Relaxed structures from a DFT study of the rock-salt ZrN(001) / bcc W(110) junction

They can include metastable forms and reference structures, such as a clean host or a free molecule. Learned potentials proposed many of the starting structures, and made any amorphous part.

The stack (20 N, 30 W and 20 Zr atoms), relaxed in r2SCAN under constraints:
70
Lattice="4.5338 0 0 0 9.3394 0 0 0 34" pbc="T T F"
N 0 0 6.5
Zr 2.267 0 6.5
Zr 0 2.335 6.5
N 2.267 2.335 6.5
N 0 4.67 6.5
Zr 2.267 4.67 6.5
Zr 0 7.005 6.5
N 2.267 7.005 6.5
Zr 0 0 8.79
N 2.267 0 8.79
N 0 2.335 8.79
Zr 2.267 2.335 8.79
Zr 0 4.67 8.79
N 2.267 4.67 8.79
N 0 7.005 8.79
Zr 2.267 7.005 8.79
Zr 0 7.004 11.033
Zr 2.266 0 11.058
N 4.533 -0.001 11.118
Zr 0 2.335 11.063
N 2.266 2.335 11.128
N 0 4.67 11.119
Zr 2.267 4.669 11.059
N 2.266 7.004 11.091
Zr 2.266 2.334 13.403
N 4.533 2.335 13.388
Zr 0 4.688 13.393
N 2.266 4.676 13.387
Zr 2.266 7.005 13.404
N 4.533 7.005 13.367
N 2.266 9.332 13.387
Zr 4.533 9.32 13.391
N 2.267 7.003 15.5
N 4.533 0.035 15.622
N 0 4.633 15.631
Zr 2.266 0.044 15.747
N 2.266 2.336 15.682
Zr 4.533 2.334 15.72
Zr 2.266 4.627 15.746
Zr 4.533 7.004 15.945
W 2.266 2.342 17.935
W 4.533 0.649 18.102
W 4.533 4.043 18.088
W 2.265 5.558 18.395
W 2.266 8.472 18.399
W 4.532 7.015 18.599
W 4.532 2.346 20.331
W 2.266 0.81 20.433
W 2.265 3.881 20.428
W 4.533 5.41 20.579
W 2.266 7.015 20.635
W 4.532 8.62 20.58
W 4.532 0.815 22.733
W 2.265 2.346 22.711
W 4.533 3.876 22.732
W 2.266 5.438 22.767
W 4.532 7.015 22.792
W 2.265 8.592 22.768
W 2.266 0.789 25.002
W 4.532 2.345 25.002
W 2.266 3.902 25.002
W 4.532 5.458 25.002
W 2.266 7.015 25.002
W 4.532 8.572 25.002
W 4.532 0.789 27.247
W 2.266 2.345 27.247
W 4.532 3.902 27.247
W 2.266 5.458 27.247
W 4.532 7.015 27.247
W 2.266 8.572 27.247

The stack (20 N, 29 W and 20 Zr atoms), relaxed in r2SCAN under constraints:
69
Lattice="4.5338 0 0 0 9.3394 0 0 0 34" pbc="T T F"
N 0 0 6.5
Zr 2.267 0 6.5
Zr 0 2.335 6.5
N 2.267 2.335 6.5
N 0 4.67 6.5
Zr 2.267 4.67 6.5
Zr 0 7.005 6.5
N 2.267 7.005 6.5
Zr 0 0 8.79
N 2.267 0 8.79
N 0 2.335 8.79
Zr 2.267 2.335 8.79
Zr 0 4.67 8.79
N 2.267 4.67 8.79
N 0 7.005 8.79
Zr 2.267 7.005 8.79
Zr 0 2.335 11.045
Zr 0 7.004 11.044
Zr 2.266 0.026 11.06
N 4.533 0.006 11.111
N 2.267 2.335 11.143
Zr 2.267 4.643 11.06
N 0 4.663 11.111
N 2.267 7.004 11.081
N 2.266 0.013 13.346
N 2.267 4.656 13.346
Zr 2.266 7.004 13.322
N 4.533 7.004 13.301
Zr 0 0.057 13.383
Zr 4.533 4.612 13.383
Zr 2.266 2.334 13.459
N 4.533 2.335 13.453
N 2.266 7.004 15.541
Zr 2.266 4.74 15.609
N 4.533 4.717 15.603
Zr 4.533 7.004 15.553
Zr 2.266 9.268 15.609
N 4.533 9.291 15.603
N 2.266 2.334 15.954
Zr 4.533 2.335 16.185
W 2.266 7.004 17.715
W 4.532 5.235 17.797
W 0 8.774 17.797
W 2.27 1.036 18.041
W 2.262 3.633 18.041
W 4.532 7.004 19.99
W 0 0.769 20.101
W 4.531 3.899 20.101
W 2.265 5.456 20.072
W 2.266 8.552 20.072
W 2.265 2.334 20.243
W 4.533 5.453 22.314
W 2.266 7.004 22.299
W 4.532 8.555 22.314
W 2.266 0.757 22.368
W 4.532 2.334 22.357
W 2.265 3.911 22.368
W 4.533 0.777 24.584
W 2.266 2.334 24.584
W 4.533 3.891 24.584
W 2.266 5.447 24.584
W 4.533 7.004 24.584
W 2.266 8.56 24.584
W 2.266 0.777 26.83
W 4.533 2.334 26.83
W 2.266 3.891 26.83
W 4.533 5.447 26.83
W 2.266 7.004 26.83
W 4.533 8.56 26.83

The stack (20 N, 28 W and 20 Zr atoms), relaxed in r2SCAN under constraints:
68
Lattice="4.5338 0 0 0 9.3394 0 0 0 34" pbc="T T F"
N 0 0 6.5
Zr 2.267 0 6.5
Zr 0 2.335 6.5
N 2.267 2.335 6.5
N 0 4.67 6.5
Zr 2.267 4.67 6.5
Zr 0 7.005 6.5
N 2.267 7.005 6.5
Zr 0 0 8.79
N 2.267 0 8.79
N 0 2.335 8.79
Zr 2.267 2.335 8.79
Zr 0 4.67 8.79
N 2.267 4.67 8.79
N 0 7.005 8.79
Zr 2.267 7.005 8.79
Zr 4.533 2.367 11.041
Zr 2.267 9.307 11.041
N 2.266 2.336 11.079
Zr 2.266 4.699 11.084
N 4.533 4.674 11.131
Zr 0 6.975 11.083
N 2.267 7 11.131
N 0 9.338 11.079
N 4.533 2.34 13.284
Zr 2.266 2.371 13.323
Zr 0 9.302 13.323
N 2.267 9.334 13.284
N 2.267 4.681 13.449
N 4.533 6.993 13.448
Zr 4.533 4.684 13.463
Zr 2.267 6.989 13.463
N 0 0.024 15.51
Zr 2.266 0.058 15.518
N 2.265 2.311 15.51
Zr 4.533 2.276 15.518
Zr 2.266 4.63 15.799
N 4.533 4.649 15.847
Zr 0 7.044 15.799
N 2.266 7.024 15.847
W 0 0.233 17.654
W 2.265 2.101 17.654
W 4.531 3.728 17.774
W 2.268 7.945 17.774
W 2.266 0.4 19.874
W 4.532 1.934 19.874
W 2.265 3.559 19.885
W 4.532 8.114 19.885
W 4.533 5.061 19.962
W 2.265 6.612 19.962
W 4.533 0.385 22.112
W 2.265 1.949 22.112
W 4.532 3.497 22.142
W 2.266 8.176 22.142
W 2.265 5.052 22.167
W 4.532 6.621 22.167
W 2.265 0.389 24.385
W 4.532 1.945 24.385
W 2.265 3.502 24.385
W 4.532 5.058 24.385
W 2.265 6.615 24.385
W 4.532 8.171 24.385
W 4.532 0.389 26.63
W 2.265 1.945 26.63
W 4.532 3.502 26.63
W 2.265 5.058 26.63
W 4.532 6.615 26.63
W 2.265 8.171 26.63

One of the parted halves (20 N and 20 Zr atoms), relaxed in r2SCAN with the first 16 atoms held:
40
Lattice="4.5338 0 0 0 9.3394 0 0 0 34" pbc="T T F"
N 0 0 6.5
Zr 2.267 0 6.5
Zr 0 2.335 6.5
N 2.267 2.335 6.5
N 0 4.67 6.5
Zr 2.267 4.67 6.5
Zr 0 7.005 6.5
N 2.267 7.005 6.5
Zr 0 0 8.79
N 2.267 0 8.79
N 0 2.335 8.79
Zr 2.267 2.335 8.79
Zr 0 4.67 8.79
N 2.267 4.67 8.79
N 0 7.005 8.79
Zr 2.267 7.005 8.79
N 0 0 11.064
Zr 2.267 0 11.1
Zr 0 2.335 11.1
N 2.267 2.335 11.064
N 0 4.67 11.064
Zr 2.267 4.67 11.1
Zr 0 7.004 11.1
N 2.267 7.004 11.064
Zr 0 0 13.357
N 2.267 0 13.376
N 0 2.335 13.376
Zr 2.267 2.334 13.357
Zr 0 4.67 13.357
N 2.267 4.67 13.376
N 0 7.004 13.376
Zr 2.267 7.005 13.357
Zr 2.267 0 15.536
Zr 0 2.336 15.536
Zr 2.267 4.67 15.536
Zr 0 7.004 15.536
N 0 0 15.709
N 2.267 2.335 15.71
N 0 4.67 15.71
N 2.267 7.005 15.71

One of the parted halves (30 W atoms), relaxed in r2SCAN with the first 12 atoms held:
30
Lattice="4.5338 0 0 0 9.3394 0 0 0 34" pbc="T T F"
W 2.266 0.789 25.002
W 4.532 2.345 25.002
W 2.266 3.902 25.002
W 4.532 5.458 25.002
W 2.266 7.015 25.002
W 4.532 8.572 25.002
W 4.532 0.789 27.247
W 2.266 2.345 27.247
W 4.532 3.902 27.247
W 2.266 5.458 27.247
W 4.532 7.015 27.247
W 2.266 8.572 27.247
W 4.532 0.79 18.335
W 2.265 2.347 18.335
W 4.532 3.904 18.335
W 2.265 5.461 18.335
W 4.532 7.017 18.335
W 2.265 8.573 18.335
W 2.265 0.79 20.5
W 4.532 2.347 20.5
W 2.265 3.903 20.5
W 4.532 5.46 20.5
W 2.265 7.017 20.5
W 4.532 8.573 20.5
W 4.532 0.79 22.753
W 2.265 2.346 22.753
W 4.532 3.903 22.753
W 2.265 5.459 22.753
W 4.532 7.016 22.753
W 2.265 8.572 22.754
